Relaxed structures: TaNb2

Films of TaNb2 with (010) faces were cut to different thicknesses. Each has the bulk's composition, and bare surfaces. Indices refer to the conventional cell of the ordered crystal (Cmmm). On the cubic axes of the simpler crystal in which Nb and Ta aren't told apart, (010) is of the type {110}. The in-plane lattice was held at the bulk's, and all atoms relaxed.

TaNb2 (Cmmm), relaxed in r2SCAN+SOC:
{"group": "Cmmm", "cell": {"a": 4.672, "b": 14.012, "c": 3.305}, "sites": [["Nb", "2a", 0, 0, 0], ["Nb", "2c", 0, 0.5, 0.5], ["Nb", "4j", 0, 0.1646, 0.5], ["Ta", "4i", 0, 0.3306, 0]]}

The (010) surface of TaNb2 (Cmmm), 6.9 Å film, relaxed in r2SCAN:
6
Lattice="3.3064 0 0 0 4.6726 0 0 0 17.6833" pbc="T T F"
Nb 1.653 2.336 6.547
Ta 0 0 6.614
Nb 1.653 0 8.842
Nb 0 2.336 8.842
Ta 0 0 11.07
Nb 1.653 2.336 11.136

The (010) surface of TaNb2 (Cmmm), 6.9 Å film, relaxed in PBEsol:
6
Lattice="3.2751 0 0 0 4.6356 0 0 0 17.6833" pbc="T T F"
Ta 0 0 6.619
Nb 1.638 2.318 6.568
Nb 1.638 0 8.842
Nb 0 2.318 8.842
Ta 0 0 11.064
Nb 1.638 2.318 11.115

The (010) surface of TaNb2 (Cmmm), 6.9 Å film, relaxed in r2SCAN+SOC:
6
Lattice="3.3048 0 0 0 4.6719 0 0 0 17.6833" pbc="T T F"
Nb 1.652 2.336 6.544
Ta 0 0 6.614
Nb 1.652 0 8.842
Nb 0 2.336 8.842
Ta 0 0 11.069
Nb 1.652 2.336 11.14

The (010) surface of TaNb2 (Cmmm), 13.9 Å film, relaxed in r2SCAN:
12
Lattice="3.3064 0 0 0 4.6726 0 0 0 24.6271" pbc="T T F"
Ta 0 0 6.586
Nb 1.653 2.336 6.57
Nb 1.653 0 8.807
Nb 0 2.336 8.799
Nb 1.653 2.336 11.121
Ta 0 0 11.175
Nb 1.653 0 13.506
Ta 0 2.336 13.452
Nb 0 0 15.828
Nb 1.653 2.336 15.821
Ta 0 2.336 18.041
Nb 1.653 0 18.057

The (010) surface of TaNb2 (Cmmm), 13.9 Å film, relaxed in PBEsol:
12
Lattice="3.2751 0 0 0 4.6356 0 0 0 24.6271" pbc="T T F"
Ta 0 0 6.626
Nb 1.638 2.318 6.616
Nb 1.638 0 8.837
Nb 0 2.318 8.832
Nb 1.638 2.318 11.136
Ta 0 0 11.178
Ta 0 2.318 13.449
Nb 1.638 0 13.491
Nb 0 0 15.795
Nb 1.638 2.318 15.79
Nb 1.638 0 18.012
Ta 0 2.318 18.001

The (010) surface of TaNb2 (Cmmm), 13.9 Å film, relaxed in r2SCAN+SOC:
12
Lattice="3.3048 0 0 0 4.6719 0 0 0 24.6271" pbc="T T F"
Ta 0 0 6.585
Nb 1.652 2.336 6.565
Nb 1.652 0 8.809
Nb 0 2.336 8.798
Nb 1.652 2.336 11.122
Ta 0 0 11.176
Nb 1.652 0 13.505
Ta 0 2.336 13.451
Nb 0 0 15.829
Nb 1.652 2.336 15.818
Ta 0 2.336 18.042
Nb 1.652 0 18.062

The (010) surface of TaNb2 (Cmmm), 20.8 Å film, relaxed in r2SCAN:
18
Lattice="3.3064 0 0 0 4.6726 0 0 0 31.571" pbc="T T F"
Nb 1.653 2.336 6.54
Ta 0 0 6.556
Nb 1.653 0 8.777
Nb 0 2.336 8.771
Ta 0 0 11.145
Nb 1.653 2.336 11.086
Ta 0 2.336 13.41
Nb 1.653 0 13.478
Nb 0 0 15.785
Nb 1.653 2.336 15.785
Nb 1.653 0 18.093
Ta 0 2.336 18.161
Ta 0 0 20.426
Nb 1.653 2.336 20.485
Nb 1.653 0 22.794
Nb 0 2.336 22.8
Ta 0 0 25.015
Nb 1.653 2.336 25.031

The (010) surface of TaNb2 (Cmmm), 20.8 Å film, relaxed in PBEsol:
18
Lattice="3.2751 0 0 0 4.6356 0 0 0 31.571" pbc="T T F"
Ta 0 0 6.62
Nb 1.638 2.318 6.61
Nb 1.638 0 8.837
Nb 0 2.318 8.833
Nb 1.638 2.318 11.129
Ta 0 0 11.18
Ta 0 2.318 13.436
Nb 1.638 0 13.496
Nb 0 0 15.785
Nb 1.638 2.318 15.785
Nb 1.638 0 18.075
Ta 0 2.318 18.135
Ta 0 0 20.391
Nb 1.638 2.318 20.442
Nb 1.638 0 22.734
Nb 0 2.318 22.738
Ta 0 0 24.951
Nb 1.638 2.318 24.961

The (010) surface of TaNb2 (Cmmm), 20.8 Å film, relaxed in r2SCAN+SOC:
18
Lattice="3.3048 0 0 0 4.6719 0 0 0 31.571" pbc="T T F"
Nb 1.652 2.336 6.538
Ta 0 0 6.555
Nb 1.652 0 8.779
Nb 0 2.336 8.769
Ta 0 0 11.146
Nb 1.652 2.336 11.086
Ta 0 2.336 13.408
Nb 1.652 0 13.477
Nb 0 0 15.785
Nb 1.652 2.336 15.785
Nb 1.652 0 18.094
Ta 0 2.336 18.163
Ta 0 0 20.425
Nb 1.652 2.336 20.485
Nb 1.652 0 22.792
Nb 0 2.336 22.802
Ta 0 0 25.016
Nb 1.652 2.336 25.033
